Relaxed point defects in SnO2 (Pbcn)

Each is one defect in a periodic cell, named by the atoms that it adds and removes. Nearby atoms may have rearranged, and its site needn't be the most stable one. Unless it was free, the lattice is the bulk crystal's, which may come from another functional.

One interstitial Al atom (AlO64Sn32, charge +3), loosely relaxed in r2SCAN:
97
Lattice="9.4636 -5.7442 0 9.4636 5.7442 0 0 -5.7442 10.476" pbc="T T T"
O 5.978 -3.46 0.433
O 10.717 -3.459 0.411
O 1.109 -0.567 0.431
O 10.558 -0.596 0.44
O 15.282 -0.593 0.406
O 6.027 2.274 0.396
O 10.71 2.303 0.36
O 5.832 -0.587 0.455
Sn 9.452 -4.752 1.329
Sn 2.372 -1.914 1.282
Sn 7.081 -1.914 1.335
Sn 11.828 -1.911 1.326
Sn 16.554 -1.911 1.291
Sn 4.726 1.011 1.309
Sn 9.462 0.993 1.289
Sn 14.189 0.954 1.308
O 12.887 -3.47 2.221
O 3.622 -0.588 2.163
O 8.346 -0.569 2.186
O 13.1 -0.594 2.212
O 17.824 -0.598 2.178
O 8.197 2.284 2.208
O 12.938 2.283 2.185
O 8.205 -3.442 2.26
O 1.294 -2.273 3.005
O 15.478 -2.248 3.018
O 5.785 0.643 3.032
O 10.562 0.629 3.022
O 5.807 -5.093 3.05
O 10.513 -5.124 3.057
O 6.078 -2.206 3.12
O 10.719 -2.245 3.066
Sn 9.441 -0.892 3.849
Sn 9.441 -6.753 3.872
Sn 7.117 -3.835 3.947
Sn 11.782 -3.827 3.929
Sn 4.664 -0.926 3.867
Sn 14.223 -0.938 3.902
Sn 7.085 1.92 3.916
Sn 11.867 1.918 3.904
O 8.358 -5.179 4.828
O 13.026 -5.128 4.842
O 3.487 -2.282 4.822
O 12.944 -2.292 4.784
O 17.651 -2.29 4.841
O 8.394 0.608 4.838
O 13.057 0.548 4.87
O 8.283 -2.224 5.019
O 10.563 -6.453 5.601
O 1.32 -3.55 5.642
O 5.997 -3.493 5.643
O 15.44 -3.493 5.635
O 5.782 -0.529 5.555
O 5.785 -6.385 5.672
O 10.625 -3.467 5.757
O 10.47 -0.843 5.751
Sn 7.06 -7.71 6.549
Sn 11.853 -7.71 6.546
Sn 9.459 -5.043 6.548
Sn 14.171 -4.792 6.535
Al 9.458 -2.225 6.548
Sn 12.129 -1.865 6.538
Sn 9.458 1.002 6.547
Sn 4.744 -4.792 6.561
Sn 6.787 -1.864 6.556
O 8.291 -3.467 7.338
O 8.446 -0.842 7.343
O 13.134 -6.389 7.421
O 8.352 -6.454 7.492
O 3.671 -6.275 7.537
O 17.594 -3.55 7.451
O 3.474 -3.493 7.458
O 12.917 -3.493 7.451
O 10.632 -2.223 8.075
O 15.323 -5.198 8.223
O 5.964 -8.028 8.273
O 10.729 -8.034 8.255
O 10.559 -5.179 8.268
O 1.057 -5.136 8.257
O 5.888 -5.128 8.255
O 5.971 -2.294 8.31
Sn 11.797 -3.834 9.149
Sn 9.476 -6.752 9.222
Sn 4.787 -6.672 9.228
Sn 14.157 -6.681 9.194
Sn 2.366 -3.824 9.179
Sn 7.136 -3.826 9.166
Sn 16.511 -3.827 9.19
Sn 9.474 -0.892 9.247
O 8.402 -5.125 10.038
O 13.108 -5.093 10.043
O 8.197 -2.244 10.028
O 12.838 -2.207 9.975
O 8.158 -8.017 10.087
O 12.903 -7.993 10.076
O 3.665 -5.102 10.063
O 17.816 -5.115 10.073
